Relaxed point defects in Mg4Se3S (R3m)

Each is one defect in a periodic cell, named by the atoms that it adds and removes. Nearby atoms may have rearranged, and its site needn't be the most stable one. Unless it was free, the lattice is the bulk crystal's, which may come from another functional.

Co in place of one Mg atom (CoMg27S7Se21, charge +1, atomic moments summing to 3.4 μB), relaxed in r2SCAN+rVV10:
56
Lattice="-10.3502 -3.5854 0 -8.2802 7.1708 0 -2.07 -1.1951 -13.5403" pbc="T T T"
Mg -14.492 -1.203 -13.521
Mg -6.218 -1.192 -13.513
Mg -2.074 -1.194 -13.527
Mg -16.544 2.39 -13.501
Mg -12.419 2.382 -13.509
Mg -8.293 2.405 -13.493
S -10.345 -3.592 -12.813
S -16.555 -0.001 -12.792
S -12.415 -0.013 -12.814
S -8.288 0.006 -12.805
S -4.143 -0.016 -12.772
S -14.471 3.597 -12.769
S -10.373 3.603 -12.757
Mg -10.338 -3.588 -10.374
Mg -16.553 -0.002 -10.356
Mg -12.424 -0.015 -10.376
Mg -8.293 0.014 -10.369
Mg -4.136 0.009 -10.331
Mg -14.518 3.572 -10.33
Mg -10.337 3.593 -10.319
Se -12.407 -2.401 -9.467
Se -8.283 -2.369 -9.456
Se -10.37 1.201 -9.467
Se -6.21 1.187 -9.46
Se -8.267 4.787 -9.455
Se -14.479 1.189 -9.448
Se -12.451 4.761 -9.268
Mg -12.433 -2.39 -6.92
Mg -8.284 -2.399 -6.907
Mg -14.537 1.234 -6.899
Mg -10.329 1.191 -6.919
Mg -6.163 1.23 -6.913
Mg -8.295 4.731 -6.907
Co -12.421 4.779 -6.875
Se -6.068 -1.233 -6.068
Se -12.399 2.522 -6.079
Se -14.461 -1.156 -5.984
Se -10.357 -1.199 -6.009
Se -16.617 2.398 -5.984
Se -8.263 2.353 -5.99
Se -10.488 5.895 -6.021
Mg -10.355 -1.199 -3.437
Mg -6.182 -1.224 -3.421
Mg -16.575 2.387 -3.411
Mg -12.42 2.413 -3.422
Mg -8.262 2.373 -3.418
Mg -4.147 2.41 -3.409
Mg -10.374 5.954 -3.4
Se -10.374 -3.588 -2.562
Se -12.413 0.019 -2.563
Se -8.261 -0.028 -2.581
Se -4.143 0.01 -2.551
Se -14.492 3.574 -2.537
Se -10.338 3.569 -2.546
Se -6.217 3.592 -2.521
Mg -8.274 -0.01 0

Co in place of one Mg atom (CoMg27S7Se21, charge +3, atomic moments summing to 3.4 μB), loosely relaxed in r2SCAN+rVV10:
56
Lattice="-10.3502 -3.5854 0 -8.2802 7.1708 0 -2.07 -1.1951 -13.5403" pbc="T T T"
Mg -12.414 -4.764 -13.529
Mg -14.485 -1.19 -13.516
Mg -10.368 -1.161 -13.524
Mg -6.212 -1.131 -13.512
Mg -16.625 2.379 -13.476
Mg -12.351 2.391 -13.472
Mg -8.262 2.407 -13.488
S -10.359 -3.542 -12.795
S -16.539 0.016 -12.773
S -12.44 0.029 -12.795
S -8.283 0.005 -12.802
S -4.137 -0.003 -12.81
S -10.329 3.616 -12.776
S -14.492 3.589 -12.593
Mg -10.412 -3.594 -10.383
Mg -16.629 0 -10.362
Mg -12.375 -0.017 -10.388
Mg -4.163 0.034 -10.398
Mg -8.23 0.053 -10.394
Mg -10.304 3.508 -10.363
Co -14.49 3.576 -10.364
Se -8.109 -2.475 -9.539
Se -12.452 -2.385 -9.466
Se -14.489 1.367 -9.54
Se -12.586 4.672 -9.519
Se -10.328 1.136 -9.438
Se -6.195 1.21 -9.434
Se -8.314 4.803 -9.426
Mg -8.257 -2.451 -6.868
Mg -12.447 -2.412 -6.913
Mg -10.318 1.146 -6.879
Mg -6.233 1.199 -6.875
Mg -8.301 4.75 -6.861
Mg -14.482 1.191 -6.836
Mg -12.454 4.728 -6.845
Se -10.344 -1.269 -6.066
Se -14.502 -1.206 -6.017
Se -6.226 -1.213 -6.038
Se -16.568 2.347 -5.986
Se -12.395 2.342 -5.997
Se -8.297 2.371 -5.958
Se -10.392 5.947 -6.043
Mg -10.327 -1.188 -3.508
Mg -6.219 -1.176 -3.467
Mg -4.13 2.408 -3.456
Mg -10.349 6.001 -3.485
Mg -16.514 2.418 -3.416
Mg -12.399 2.397 -3.423
Mg -8.283 2.433 -3.407
Se -10.345 -3.59 -2.564
Se -12.399 -0.022 -2.551
Se -8.292 0.006 -2.554
Se -4.149 -0.014 -2.536
Se -14.452 3.611 -2.5
Se -10.369 3.626 -2.491
Se -6.198 3.596 -2.515

Co in place of one Mg atom (CoMg27S7Se21, charge -1, atomic moments summing to 1.9 μB), relaxed in r2SCAN+rVV10:
56
Lattice="-10.3502 -3.5854 0 -8.2802 7.1708 0 -2.07 -1.1951 -13.5403" pbc="T T T"
Mg -14.49 -1.194 -13.492
Mg -10.349 -1.197 -13.487
Mg -6.204 -1.208 -13.488
Mg -16.546 2.4 -13.482
Mg -12.431 2.397 -13.484
Mg -8.278 2.387 -13.481
Mg -10.351 5.973 -13.49
S -10.351 -3.586 -12.772
S -16.559 0.002 -12.773
S -12.419 -0.001 -12.775
S -8.276 -0.003 -12.774
S -4.136 0.003 -12.775
S -14.486 3.589 -12.847
S -10.347 3.584 -12.774
Co -14.488 3.58 -10.594
Mg -10.29 -3.552 -10.308
Mg -8.251 -0.066 -10.312
Mg -4.143 -0.069 -10.312
Mg -12.482 0.037 -10.312
Mg -16.526 0.054 -10.31
Mg -10.42 3.59 -10.312
Se -8.156 -2.458 -9.494
Se -12.419 -2.389 -9.458
Se -10.337 1.166 -9.456
Se -6.195 1.219 -9.457
Se -14.496 1.334 -9.496
Se -12.538 4.71 -9.498
Se -8.312 4.785 -9.453
Mg -8.253 -2.407 -6.958
Mg -14.494 1.224 -6.961
Mg -12.446 4.762 -6.962
Mg -12.421 -2.395 -6.9
Mg -10.356 1.186 -6.898
Mg -6.201 1.189 -6.899
Mg -8.286 4.786 -6.895
Se -14.485 -1.171 -6.016
Se -10.332 -1.214 -6.014
Se -6.207 -1.195 -5.987
Se -16.564 2.388 -5.989
Se -12.419 2.387 -5.992
Se -8.278 2.387 -6.001
Se -10.374 5.967 -6.01
Mg -10.346 -1.203 -3.445
Mg -6.206 -1.201 -3.424
Mg -16.565 2.386 -3.429
Mg -12.42 2.392 -3.428
Mg -8.277 2.384 -3.433
Mg -4.138 2.398 -3.448
Mg -10.362 5.968 -3.439
Se -10.358 -3.589 -2.534
Se -12.413 -0.003 -2.536
Se -8.281 -0.005 -2.529
Se -4.139 0.014 -2.542
Se -14.496 3.579 -2.531
Se -10.341 3.58 -2.538
Se -6.208 3.581 -2.526

Co in place of one Mg atom (CoMg27S7Se21, charge -3, atomic moments summing to 1.8 μB), relaxed in r2SCAN+rVV10:
56
Lattice="-10.3502 -3.5854 0 -8.2802 7.1708 0 -2.07 -1.1951 -13.5403" pbc="T T T"
Mg -14.506 -1.267 -13.491
Mg -10.345 -1.218 -13.492
Mg -6.216 -1.188 -13.506
Mg -16.573 2.405 -13.504
Mg -12.391 2.388 -13.503
Mg -8.331 2.41 -13.497
S -10.279 -3.551 -12.914
S -4.194 -0.018 -12.93
S -10.373 3.556 -12.926
S -16.56 -0.003 -12.8
S -12.437 -0.018 -12.792
S -8.294 0.012 -12.803
S -14.483 3.571 -12.793
Co -10.292 5.992 -12.55
Mg -3.615 -0.31 -10.569
Mg -10.337 4.187 -10.557
Mg -10.84 -3.856 -10.531
Mg -16.487 -0.171 -10.336
Mg -8.279 0.018 -10.334
Mg -12.305 0.146 -10.332
Mg -14.67 3.621 -10.33
Se -10.264 1.455 -9.56
Se -8.53 -2.416 -9.546
Se -6.035 1.003 -9.547
Se -14.485 1.202 -9.497
Se -12.433 -2.164 -9.326
Se -12.607 4.675 -9.333
Se -8.071 4.679 -9.328
Mg -8.317 -2.388 -7.013
Mg -10.328 1.216 -7.033
Mg -6.199 1.172 -7.019
Mg -14.498 1.191 -6.942
Mg -12.465 4.767 -6.853
Mg -12.407 -2.34 -6.84
Mg -8.236 4.767 -6.845
Se -14.532 -1.191 -5.974
Se -6.264 -1.187 -5.991
Se -10.316 -1.136 -5.987
Se -12.399 2.348 -6.009
Se -16.522 2.428 -5.977
Se -8.26 2.354 -5.994
Se -10.356 5.976 -6.005
Mg -12.418 2.364 -3.454
Mg -10.345 -1.275 -3.408
Mg -6.255 -1.209 -3.427
Mg -16.634 2.447 -3.395
Mg -8.283 2.399 -3.431
Mg -4.15 2.377 -3.407
Mg -10.282 6.021 -3.404
Se -12.413 -0.007 -2.554
Se -4.162 -0.033 -2.574
Se -14.477 3.561 -2.563
Se -10.372 3.591 -2.572
Se -6.202 3.605 -2.56
Se -10.357 -3.578 -2.459
Se -8.305 0.021 -2.546

Co in place of one Mg atom (CoMg27S7Se21, charge -2, atomic moments summing to 1.5 μB), loosely relaxed in r2SCAN+rVV10:
56
Lattice="-10.3502 -3.5854 0 -8.2802 7.1708 0 -2.07 -1.1951 -13.5403" pbc="T T T"
Mg -14.458 -1.194 -13.509
Mg -10.367 -1.189 -13.502
Mg -6.177 -1.171 -13.49
Mg -2.088 -1.198 -13.512
Mg -12.37 2.428 -13.498
Mg -8.249 2.354 -13.502
Mg -16.485 2.435 -13.013
S -14.347 3.666 -12.913
S -10.439 -3.542 -12.839
S -16.54 -0.098 -12.835
S -12.409 0.031 -12.785
S -8.286 -0.021 -12.778
S -4.121 0.023 -12.784
S -10.288 3.586 -12.779
Co -14.949 3.316 -10.747
Mg -10.111 -3.669 -10.404
Mg -16.505 0.247 -10.401
Mg -4.146 -0.068 -10.31
Mg -12.448 -0.024 -10.31
Mg -8.218 -0.024 -10.305
Mg -10.491 3.62 -10.31
Se -12.659 4.691 -9.568
Se -12.332 -2.467 -9.525
Se -10.337 1.19 -9.473
Se -6.173 1.316 -9.512
Se -8.185 -2.379 -9.405
Se -14.422 1.266 -9.41
Se -8.355 4.734 -9.422
Mg -12.407 -2.405 -6.971
Mg -6.191 1.181 -6.957
Mg -12.455 4.765 -7.047
Mg -8.258 -2.388 -6.902
Mg -14.48 1.213 -6.909
Mg -10.374 1.199 -6.913
Mg -8.279 4.788 -6.885
Se -14.469 -1.202 -6.018
Se -10.355 -1.195 -5.999
Se -6.184 -1.193 -5.966
Se -16.553 2.395 -5.952
Se -12.418 2.424 -5.961
Se -8.268 2.372 -6.026
Se -10.384 5.964 -6.027
Mg -8.258 2.381 -3.467
Mg -4.119 2.402 -3.455
Mg -10.361 5.973 -3.457
Mg -6.179 -1.254 -3.382
Mg -10.336 -1.192 -3.438
Mg -16.497 2.425 -3.377
Mg -12.454 2.445 -3.379
Se -10.355 -3.591 -2.558
Se -12.397 0.017 -2.553
Se -8.257 0.003 -2.551
Se -10.31 3.583 -2.557
Se -6.198 3.584 -2.552
Se -4.125 0.03 -2.543
Se -14.482 3.589 -2.358

Co in place of one Mg atom (CoMg27S7Se21, atomic moments summing to 2.7 μB), relaxed in r2SCAN+rVV10:
56
Lattice="-10.3502 -3.5854 0 -8.2802 7.1708 0 -2.07 -1.1951 -13.5403" pbc="T T T"
Mg -14.491 -1.199 -13.526
Mg -10.352 -1.193 -13.52
Mg -6.209 -1.204 -13.493
Mg -16.554 2.396 -13.486
Mg -12.429 2.395 -13.485
Mg -8.278 2.39 -13.514
Mg -10.349 5.973 -13.525
S -10.352 -3.581 -12.793
S -16.557 0 -12.789
S -12.425 -0.001 -12.793
S -8.279 -0.001 -12.792
S -4.136 -0.003 -12.795
S -10.348 3.585 -12.789
S -14.49 3.587 -12.686
Mg -12.436 0.011 -10.35
Mg -4.147 -0.021 -10.352
Co -14.49 3.581 -10.372
Mg -10.335 -3.577 -10.349
Mg -16.568 0.034 -10.345
Mg -8.244 -0.014 -10.349
Mg -10.374 3.562 -10.346
Se -12.424 -2.39 -9.461
Se -8.188 -2.44 -9.503
Se -10.333 1.162 -9.456
Se -14.492 1.296 -9.499
Se -12.505 4.725 -9.504
Se -6.191 1.223 -9.449
Se -8.312 4.788 -9.449
Mg -12.423 -2.395 -6.896
Mg -8.252 -2.409 -6.92
Mg -14.489 1.215 -6.914
Mg -10.344 1.182 -6.889
Mg -6.211 1.203 -6.882
Mg -12.444 4.762 -6.921
Mg -8.289 4.78 -6.882
Se -14.484 -1.178 -6.015
Se -10.331 -1.218 -6.028
Se -6.207 -1.191 -6
Se -16.56 2.386 -5.997
Se -12.412 2.384 -6
Se -8.285 2.392 -5.986
Se -10.375 5.968 -6.017
Mg -10.343 -1.206 -3.454
Mg -6.21 -1.196 -3.43
Mg -16.549 2.392 -3.426
Mg -12.421 2.387 -3.43
Mg -8.291 2.398 -3.415
Mg -4.14 2.386 -3.44
Mg -10.361 5.971 -3.443
Se -10.352 -3.593 -2.556
Se -12.413 -0.009 -2.557
Se -8.283 0 -2.548
Se -4.14 -0.003 -2.529
Se -14.479 3.591 -2.521
Se -10.363 3.594 -2.519
Se -6.206 3.585 -2.543

Co in place of one Mg atom (CoMg27S7Se21, charge +2, atomic moments summing to 4 μB), relaxed in r2SCAN+rVV10:
56
Lattice="-10.3502 -3.5854 0 -8.2802 7.1708 0 -2.07 -1.1951 -13.5403" pbc="T T T"
Mg -12.417 -4.776 -13.529
Mg -14.495 -1.201 -13.523
Mg -6.223 -1.19 -13.508
Mg -16.539 2.388 -13.503
Mg -12.418 2.375 -13.508
Mg -8.292 2.408 -13.492
S -10.336 -3.592 -12.82
S -16.555 0.001 -12.792
S -12.416 -0.019 -12.819
S -8.291 0.009 -12.808
S -4.143 -0.02 -12.786
S -14.463 3.598 -12.767
S -10.378 3.607 -12.764
Mg -10.323 -3.586 -10.389
Mg -16.555 0.001 -10.363
Mg -12.425 -0.03 -10.39
Mg -8.295 0.024 -10.381
Mg -4.139 0.049 -10.365
Mg -14.534 3.561 -10.342
Mg -10.306 3.575 -10.344
Se -12.402 -2.422 -9.465
Se -8.272 -2.357 -9.461
Se -14.47 1.187 -9.452
Se -10.384 1.201 -9.465
Se -6.212 1.186 -9.455
Se -8.273 4.793 -9.448
Se -12.423 4.785 -9.216
Mg -12.439 -2.355 -6.931
Mg -8.317 -2.406 -6.926
Mg -14.567 1.21 -6.917
Mg -10.316 1.185 -6.932
Mg -6.162 1.246 -6.922
Mg -8.258 4.714 -6.913
Co -12.418 4.779 -6.871
Se -6.046 -1.281 -6.065
Se -12.43 2.564 -6.076
Se -10.512 5.876 -6.051
Se -14.467 -1.162 -5.972
Se -10.366 -1.19 -6.005
Se -8.265 2.343 -5.983
Se -16.606 2.41 -5.976
Mg -10.359 -1.199 -3.428
Mg -6.187 -1.221 -3.372
Mg -16.578 2.38 -3.397
Mg -12.414 2.404 -3.376
Mg -8.254 2.371 -3.406
Mg -4.154 2.419 -3.393
Mg -10.375 5.955 -3.355
Se -10.374 -3.587 -2.57
Se -12.416 0.011 -2.565
Se -8.267 -0.028 -2.586
Se -4.145 0.017 -2.555
Se -10.332 3.568 -2.553
Se -14.491 3.57 -2.549
Se -6.221 3.594 -2.516
Mg -8.273 -0.011 -0.003

Co in place of one Mg atom (CoMg27S7Se21, charge +2, atomic moments summing to 4.1 μB), relaxed in HSE06:
56
Lattice="-10.3502 -3.5854 0 -8.2802 7.1708 0 -2.07 -1.1951 -13.5403" pbc="T T T"
Mg -12.418 -4.776 -13.525
Mg -14.496 -1.204 -13.521
Mg -10.342 -1.204 -13.539
Mg -6.223 -1.186 -13.501
Mg -16.542 2.387 -13.498
Mg -12.416 2.374 -13.499
Mg -8.292 2.405 -13.491
S -10.338 -3.591 -12.821
S -16.555 0 -12.795
S -12.418 -0.02 -12.822
S -8.29 0.01 -12.81
S -4.141 -0.02 -12.772
S -14.463 3.6 -12.763
S -10.377 3.608 -12.756
Mg -10.325 -3.584 -10.394
Mg -16.556 0 -10.371
Mg -12.422 -0.027 -10.396
Mg -8.299 0.017 -10.388
Mg -4.143 0.07 -10.354
Mg -14.551 3.545 -10.341
Mg -10.288 3.559 -10.339
Se -12.399 -2.413 -9.473
Se -8.274 -2.361 -9.465
Se -14.473 1.178 -9.459
Se -10.377 1.19 -9.474
Se -6.224 1.193 -9.464
Se -8.268 4.797 -9.453
Se -12.423 4.78 -9.226
Mg -12.444 -2.339 -6.952
Mg -10.296 1.185 -6.954
Mg -8.322 -2.421 -6.941
Mg -14.589 1.222 -6.935
Mg -6.146 1.269 -6.942
Mg -8.256 4.697 -6.927
Co -12.421 4.776 -6.879
Se -6.049 -1.265 -6.062
Se -12.426 2.542 -6.069
Se -10.511 5.881 -6.054
Se -10.366 -1.19 -6.006
Se -14.456 -1.145 -5.97
Se -8.254 2.333 -5.982
Se -16.625 2.405 -5.976
Mg -10.358 -1.198 -3.421
Mg -16.581 2.377 -3.395
Mg -12.415 2.416 -3.351
Mg -8.252 2.372 -3.4
Mg -4.155 2.419 -3.385
Mg -6.173 -1.224 -3.347
Mg -10.387 5.949 -3.336
Se -10.378 -3.589 -2.573
Se -12.415 0.016 -2.567
Se -8.263 -0.029 -2.588
Se -4.141 0.023 -2.542
Se -14.499 3.568 -2.542
Se -10.327 3.566 -2.542
Se -6.221 3.594 -2.516

Co in place of one Mg atom (CoMg27S7Se21, charge +1, atomic moments summing to 3.4 μB), relaxed in HSE06:
56
Lattice="-10.3502 -3.5854 0 -8.2802 7.1708 0 -2.07 -1.1951 -13.5403" pbc="T T T"
Mg -14.493 -1.204 -13.522
Mg -6.218 -1.192 -13.504
Mg -2.072 -1.193 -13.522
Mg -16.546 2.388 -13.514
Mg -12.421 2.381 -13.503
Mg -8.293 2.403 -13.495
S -10.341 -3.591 -12.81
S -16.556 0 -12.794
S -12.417 -0.015 -12.808
S -8.289 0.006 -12.803
S -4.141 -0.016 -12.765
S -14.477 3.593 -12.764
S -10.373 3.603 -12.754
Mg -10.341 -3.585 -10.374
Mg -16.561 -0.002 -10.359
Mg -12.422 -0.017 -10.372
Mg -8.288 0.008 -10.37
Mg -4.147 0.015 -10.327
Mg -14.515 3.57 -10.328
Mg -10.337 3.578 -10.318
Se -12.414 -2.408 -9.461
Se -8.283 -2.375 -9.462
Se -14.486 1.185 -9.459
Se -10.361 1.189 -9.468
Se -6.217 1.196 -9.458
Se -8.279 4.79 -9.449
Se -12.438 4.766 -9.281
Mg -12.44 -2.38 -6.917
Mg -8.279 -2.402 -6.919
Mg -14.536 1.237 -6.915
Mg -10.326 1.188 -6.926
Mg -6.156 1.232 -6.914
Mg -8.294 4.73 -6.902
Co -12.425 4.777 -6.881
Se -6.071 -1.237 -6.058
Se -12.403 2.518 -6.071
Se -10.353 -1.202 -6.012
Se -14.46 -1.142 -5.987
Se -8.258 2.35 -5.996
Se -16.607 2.402 -5.988
Se -10.487 5.9 -6.029
Mg -10.357 -1.199 -3.434
Mg -6.172 -1.214 -3.411
Mg -16.581 2.383 -3.41
Mg -12.411 2.415 -3.413
Mg -8.263 2.375 -3.42
Mg -4.148 2.407 -3.409
Mg -10.377 5.955 -3.396
Se -10.377 -3.588 -2.559
Se -12.416 0.019 -2.566
Se -8.26 -0.027 -2.585
Se -14.492 3.576 -2.557
Se -4.137 0.015 -2.537
Se -10.334 3.573 -2.539
Se -6.218 3.59 -2.524
Mg -8.274 -0.009 -0.002

Co in place of one Mg atom (CoMg27S7Se21, atomic moments summing to 2.7 μB), relaxed in HSE06:
56
Lattice="-10.3502 -3.5854 0 -8.2802 7.1708 0 -2.07 -1.1951 -13.5403" pbc="T T T"
Mg -14.491 -1.2 -13.519
Mg -10.347 -1.201 -13.532
Mg -6.21 -1.195 -13.513
Mg -2.077 -1.198 -13.522
Mg -16.552 2.391 -13.512
Mg -12.42 2.39 -13.513
Mg -8.288 2.397 -13.507
S -10.349 -3.589 -12.799
S -16.558 0 -12.791
S -12.417 -0.005 -12.799
S -8.283 0.002 -12.794
S -4.141 -0.005 -12.777
S -14.482 3.59 -12.771
S -10.359 3.592 -12.77
Mg -10.35 -3.588 -10.354
Mg -12.421 -0.005 -10.354
Mg -16.558 -0.001 -10.347
Mg -8.283 0.001 -10.349
Mg -4.14 -0.017 -10.326
Mg -14.476 3.595 -10.32
Mg -10.367 3.596 -10.32
Se -12.418 -2.392 -9.458
Se -8.282 -2.388 -9.458
Se -14.488 1.196 -9.456
Se -10.353 1.196 -9.459
Se -6.209 1.195 -9.457
Se -8.277 4.78 -9.456
Se -12.421 4.784 -9.358
Mg -12.429 -2.411 -6.892
Mg -8.267 -2.385 -6.891
Mg -14.496 1.227 -6.889
Mg -10.366 1.207 -6.893
Mg -6.181 1.179 -6.891
Co -12.422 4.775 -6.877
Mg -8.305 4.761 -6.889
Se -14.479 -1.171 -6.001
Se -10.355 -1.194 -6.013
Se -6.14 -1.234 -6.033
Se -16.587 2.393 -6
Se -8.266 2.365 -6.005
Se -12.423 2.466 -6.028
Se -10.417 5.933 -6.032
Mg -6.191 -1.208 -3.456
Mg -12.419 2.402 -3.45
Mg -10.367 5.963 -3.455
Mg -10.354 -1.198 -3.445
Mg -16.568 2.392 -3.431
Mg -8.277 2.38 -3.437
Mg -4.142 2.396 -3.432
Se -10.368 -3.589 -2.553
Se -12.417 0.01 -2.551
Se -8.268 -0.016 -2.563
Se -4.138 0.003 -2.542
Se -14.489 3.583 -2.541
Se -10.345 3.581 -2.542
Se -6.214 3.588 -2.537

Co in place of one Mg atom (CoMg27S7Se21, charge -1, atomic moments summing to 1.9 μB), relaxed in HSE06:
56
Lattice="-10.3502 -3.5854 0 -8.2802 7.1708 0 -2.07 -1.1951 -13.5403" pbc="T T T"
Mg -14.488 -1.191 -13.523
Mg -10.351 -1.198 -13.516
Mg -6.204 -1.199 -13.513
Mg -16.565 2.388 -13.514
Mg -12.421 2.396 -13.515
Mg -8.277 2.385 -13.519
Mg -10.358 5.971 -13.52
S -10.355 -3.588 -12.781
S -16.559 -0.003 -12.781
S -12.419 0.004 -12.783
S -8.278 -0.003 -12.782
S -4.138 0.01 -12.792
S -14.498 3.581 -12.786
S -10.341 3.581 -12.794
Mg -10.353 -3.589 -10.327
Mg -16.557 -0.006 -10.326
Mg -12.419 0.006 -10.33
Mg -8.277 -0.005 -10.327
Mg -4.134 -0.024 -10.334
Mg -14.465 3.601 -10.328
Mg -10.369 3.597 -10.335
Se -12.419 -2.383 -9.45
Se -12.412 4.785 -9.473
Se -8.277 4.775 -9.451
Se -8.279 -2.395 -9.444
Se -14.491 1.201 -9.448
Se -10.343 1.199 -9.448
Se -6.202 1.192 -9.448
Co -12.433 4.77 -7.009
Mg -12.424 -2.456 -6.858
Mg -8.226 -2.362 -6.85
Mg -6.191 1.129 -6.857
Mg -14.451 1.24 -6.856
Mg -10.408 1.231 -6.855
Mg -8.349 4.794 -6.859
Se -14.483 -1.181 -6.012
Se -10.352 -1.193 -6.015
Se -6.127 -1.242 -6.007
Se -16.581 2.387 -6.008
Se -8.269 2.376 -6.012
Se -12.426 2.486 -6.012
Se -10.44 5.926 -6.022
Mg -10.353 -1.197 -3.453
Mg -6.198 -1.204 -3.484
Mg -12.425 2.407 -3.489
Mg -8.289 2.382 -3.451
Mg -4.132 2.384 -3.451
Mg -10.369 5.964 -3.498
Mg -16.566 2.396 -3.448
Se -10.365 -3.589 -2.544
Se -12.417 0.013 -2.544
Se -8.274 -0.008 -2.537
Se -4.14 0 -2.531
Se -14.495 3.584 -2.531
Se -10.35 3.585 -2.534
Se -6.209 3.582 -2.545

Co in place of one Mg atom (CoMg27S7Se21, charge +3), relaxed in HSE06:
56
Lattice="-10.3502 -3.5854 0 -8.2802 7.1708 0 -2.07 -1.1951 -13.5403" pbc="T T T"
Mg -14.495 -1.21 -13.514
Mg -6.228 -1.183 -13.476
Mg -2.072 -1.19 -13.514
Mg -16.542 2.379 -13.489
Mg -12.413 2.367 -13.484
Mg -8.296 2.408 -13.475
S -10.336 -3.595 -12.828
S -16.553 -0.005 -12.792
S -12.414 -0.028 -12.83
S -8.297 0.01 -12.807
S -4.144 -0.029 -12.754
S -14.458 3.598 -12.75
S -10.389 3.613 -12.736
Mg -10.322 -3.59 -10.407
Mg -16.557 -0.009 -10.376
Mg -12.426 -0.046 -10.413
Mg -8.311 0.014 -10.393
Mg -4.151 0.109 -10.35
Mg -14.597 3.506 -10.342
Mg -10.25 3.532 -10.332
Se -12.394 -2.431 -9.467
Se -8.274 -2.358 -9.458
Se -10.397 1.178 -9.465
Se -14.468 1.159 -9.446
Se -6.238 1.183 -9.448
Se -8.267 4.797 -9.445
Se -12.434 4.768 -9.059
Mg -12.464 -2.304 -6.964
Mg -10.281 1.172 -6.96
Mg -8.351 -2.443 -6.948
Mg -14.643 1.252 -6.938
Mg -6.114 1.309 -6.943
Mg -8.269 4.645 -6.936
Co -12.446 4.752 -6.861
Se -5.929 -1.319 -6.1
Se -12.437 2.665 -6.099
Se -10.655 5.803 -6.104
Se -10.379 -1.195 -6
Se -8.25 2.298 -5.966
Se -16.679 2.401 -5.959
Se -14.443 -1.106 -5.947
Mg -10.362 -1.199 -3.413
Mg -16.608 2.373 -3.376
Mg -8.24 2.362 -3.382
Mg -4.159 2.446 -3.356
Mg -6.152 -1.228 -3.293
Mg -12.415 2.429 -3.288
Mg -10.411 5.944 -3.284
Se -10.399 -3.587 -2.572
Se -12.408 0.024 -2.565
Se -8.257 -0.043 -2.605
Se -4.142 0.045 -2.527
Se -14.515 3.562 -2.545
Se -10.315 3.562 -2.539
Se -6.23 3.599 -2.498
Mg -8.267 -0.015 -0.005

Co in place of one Mg atom (CoMg27S7Se21, charge -3, atomic moments summing to 1.9 μB), relaxed in HSE06:
56
Lattice="-10.3502 -3.5854 0 -8.2802 7.1708 0 -2.07 -1.1951 -13.5403" pbc="T T T"
Mg -14.547 -1.184 -13.527
Mg -10.335 -1.166 -13.519
Mg -6.271 -1.214 -13.535
Mg -12.416 2.326 -13.526
Mg -8.264 2.349 -13.522
Mg -10.357 5.975 -13
S -10.199 -3.502 -12.898
S -4.308 0.067 -12.904
S -10.347 3.41 -12.886
S -16.582 0.031 -12.779
S -12.449 -0.042 -12.767
S -8.292 -0.004 -12.768
S -14.456 3.567 -12.79
Mg -10.83 -3.847 -10.513
Mg -3.717 -0.292 -10.503
Mg -10.386 4.093 -10.487
Mg -16.518 -0.146 -10.298
Mg -8.288 -0.014 -10.283
Mg -12.342 0.119 -10.287
Mg -14.64 3.626 -10.306
Se -8.526 -2.449 -9.523
Se -6.063 1.025 -9.539
Se -14.51 1.203 -9.469
Se -10.285 1.403 -9.522
Se -12.444 -2.211 -9.323
Se -12.601 4.685 -9.329
Se -8.132 4.689 -9.324
Mg -8.254 -2.374 -6.97
Mg -6.17 1.116 -6.981
Mg -10.372 1.232 -6.961
Mg -14.461 1.247 -6.892
Co -12.378 4.806 -6.902
Mg -12.4 -2.396 -6.802
Mg -8.29 4.787 -6.804
Se -12.399 2.454 -6.058
Se -14.512 -1.172 -5.999
Se -10.311 -1.164 -5.964
Se -6.167 -1.238 -6.049
Se -8.24 2.348 -6.015
Se -16.554 2.425 -5.949
Se -10.372 5.968 -5.938
Mg -12.408 2.396 -3.551
Mg -6.219 -1.211 -3.532
Mg -8.277 2.383 -3.465
Mg -4.135 2.386 -3.45
Mg -10.339 -1.253 -3.394
Mg -16.607 2.447 -3.381
Mg -10.296 6.007 -3.4
Se -12.413 0.024 -2.569
Se -8.271 0.009 -2.554
Se -4.164 -0.015 -2.572
Se -14.459 3.576 -2.572
Se -10.355 3.572 -2.565
Se -6.198 3.595 -2.564
Se -10.35 -3.577 -2.34
Mg -14.445 3.611 0.001

Co in place of one Mg atom (CoMg27S7Se21, charge -2, atomic moments summing to 1.7 μB), loosely relaxed in HSE06:
56
Lattice="-10.3502 -3.5854 0 -8.2802 7.1708 0 -2.07 -1.1951 -13.5403" pbc="T T T"
Mg -14.531 -1.173 -13.529
Mg -10.329 -1.163 -13.525
Mg -6.235 -1.205 -13.523
Mg -12.395 2.347 -13.517
Mg -16.518 2.423 -13.538
Mg -8.261 2.364 -13.526
Mg -10.346 5.988 -13.178
S -10.239 -3.517 -12.846
S -16.573 0.036 -12.784
S -12.435 -0.028 -12.774
S -8.275 -0.001 -12.77
S -4.241 0.064 -12.845
S -10.328 3.477 -12.833
S -14.452 3.573 -12.79
Mg -10.557 -3.699 -10.423
Mg -3.958 -0.149 -10.414
Mg -10.389 3.807 -10.401
Mg -16.542 -0.07 -10.321
Mg -8.275 -0.01 -10.311
Mg -12.378 0.055 -10.31
Mg -14.547 3.609 -10.323
Se -8.409 -2.432 -9.493
Se -6.12 1.108 -9.495
Se -14.498 1.198 -9.462
Se -10.309 1.308 -9.491
Se -12.431 -2.307 -9.377
Se -12.514 4.73 -9.383
Se -8.216 4.732 -9.381
Mg -8.221 -2.372 -6.92
Mg -6.184 1.137 -6.918
Mg -14.443 1.245 -6.883
Mg -10.376 1.224 -6.912
Co -12.342 4.823 -6.902
Mg -12.404 -2.395 -6.822
Mg -8.287 4.8 -6.825
Se -12.398 2.464 -6.052
Se -14.498 -1.171 -6
Se -10.309 -1.18 -5.981
Se -6.142 -1.228 -6.046
Se -16.542 2.412 -5.964
Se -8.252 2.375 -6.013
Se -10.342 5.988 -5.937
Mg -6.195 -1.201 -3.525
Mg -12.404 2.41 -3.538
Mg -8.274 2.39 -3.454
Mg -10.334 -1.233 -3.407
Mg -16.591 2.44 -3.392
Mg -4.124 2.393 -3.443
Mg -10.304 6.002 -3.405
Se -12.403 0.031 -2.566
Se -8.259 0.005 -2.554
Se -4.145 -0.002 -2.553
Se -14.462 3.589 -2.566
Se -6.194 3.599 -2.562
Se -10.347 3.581 -2.549
Se -10.343 -3.571 -2.364
